Relaxed structures: Fm-3m MgS(100) on Pa-3 FeS2(100)

2 cells of MgS(100) on 1 of FeS2(100), with [010] along [010]; the film is strained by +4.0% and +4.0% in the plane and −2.0% along its normal. The learned potential PET-MAD placed the film on the substrate, for up to three pairs of terminations. DFT then relaxed up to 6 Å on each side of the interface, with the rest of the substrate held and the rest of the film rigid, and the same atoms of each slab alone.

The interface (18 Fe, 14 Mg and 50 S atoms), relaxed in r2SCAN+rVV10:
82
Lattice="5.3892 0 0 0 5.3892 0 0 0 53.76" pbc="T T F"
S 4.743 2.061 6.819
S 3.337 4.755 6.822
Fe 5.34 0.066 7.539
Fe 2.745 2.758 7.539
S 2.064 0.661 7.958
S 0.63 3.357 7.956
S 4.77 0.629 9.491
S 3.316 3.322 9.491
Fe 5.384 2.689 10.102
Fe 2.704 5.382 10.103
S 2.068 2.064 10.718
S 0.629 4.759 10.718
S 4.77 2.075 12.162
S 3.314 4.77 12.162
Fe 0 0 12.781
Fe 2.695 2.695 12.781
S 2.075 0.619 13.4
S 0.619 3.314 13.4
S 4.77 0.619 14.857
S 3.314 3.314 14.857
Fe 2.695 0 15.476
Fe 0 2.695 15.476
S 2.075 2.075 16.095
S 0.619 4.77 16.095
S 4.77 2.075 17.552
S 3.314 4.77 17.552
Fe 0 0 18.171
Fe 2.695 2.695 18.171
S 2.075 0.619 18.79
S 0.619 3.314 18.79
S 4.77 0.619 20.246
S 3.314 3.314 20.246
Fe 2.695 0 20.865
Fe 0 2.695 20.865
S 2.075 2.075 21.484
S 0.619 4.77 21.484
S 4.77 2.075 22.941
S 3.314 4.77 22.941
Fe 0 0 23.56
Fe 2.695 2.695 23.56
S 2.075 0.619 24.179
S 0.619 3.314 24.179
S 4.766 0.621 25.625
S 3.318 3.316 25.625
Fe 5.384 2.688 26.247
Fe 2.699 5.383 26.247
S 2.077 2.072 26.869
S 0.617 4.766 26.869
S 4.746 2.035 28.355
S 3.337 4.73 28.356
Fe 2.659 2.642 28.91
Fe 0.035 5.337 28.91
S 2.073 0.62 29.466
S 0.62 3.314 29.466
S 5.274 0.363 31.602
S 2.807 3.057 31.602
Mg 2.752 0.269 31.792
Mg 5.329 2.963 31.792
Mg 5.375 0.311 34.201
Mg 2.705 3.006 34.201
S 2.668 0.322 34.258
S 0.024 3.017 34.258
Mg 2.693 0.318 36.779
S 5.388 0.318 36.779
S 2.693 3.013 36.779
Mg 5.388 3.013 36.779
S 2.693 0.318 39.317
Mg 5.388 0.318 39.317
Mg 2.693 3.013 39.317
S 5.388 3.013 39.317
Mg 2.693 0.318 41.855
S 5.388 0.318 41.855
S 2.693 3.013 41.855
Mg 5.388 3.013 41.855
Mg 0.004 0.321 44.435
S 2.692 0.315 44.368
Mg 2.698 3.015 44.435
S 5.387 3.009 44.368
Mg 2.695 0.322 46.828
Mg 0 3.016 46.828
S 5.388 0.316 47
S 2.693 3.01 47

The strained slab of Fm-3m MgS(100) alone (14 Mg and 14 S atoms), relaxed in r2SCAN+rVV10:
28
Lattice="5.3892 0 0 0 5.3892 0 0 0 28.8" pbc="T T F"
S 5.385 0.303 6.717
S 2.691 2.998 6.717
Mg 2.69 0.307 6.889
Mg 5.385 3.001 6.889
S 2.691 0.303 9.349
Mg 5.386 0.305 9.282
Mg 2.691 3 9.282
S 5.385 2.998 9.349
Mg 2.691 0.306 11.862
S 5.385 0.306 11.862
S 2.691 3.001 11.862
Mg 5.385 3.001 11.862
S 2.691 0.306 14.4
Mg 5.385 0.306 14.4
Mg 2.691 3.001 14.4
S 5.385 3.001 14.4
Mg 2.691 0.306 16.938
S 5.385 0.306 16.938
S 2.691 3.001 16.938
Mg 5.385 3.001 16.938
Mg 0.002 0.308 19.517
S 2.69 0.302 19.451
Mg 2.696 3.003 19.517
S 5.384 2.997 19.451
Mg 2.693 0.309 21.911
Mg 5.387 3.004 21.911
S 5.386 0.304 22.083
S 2.691 2.998 22.083
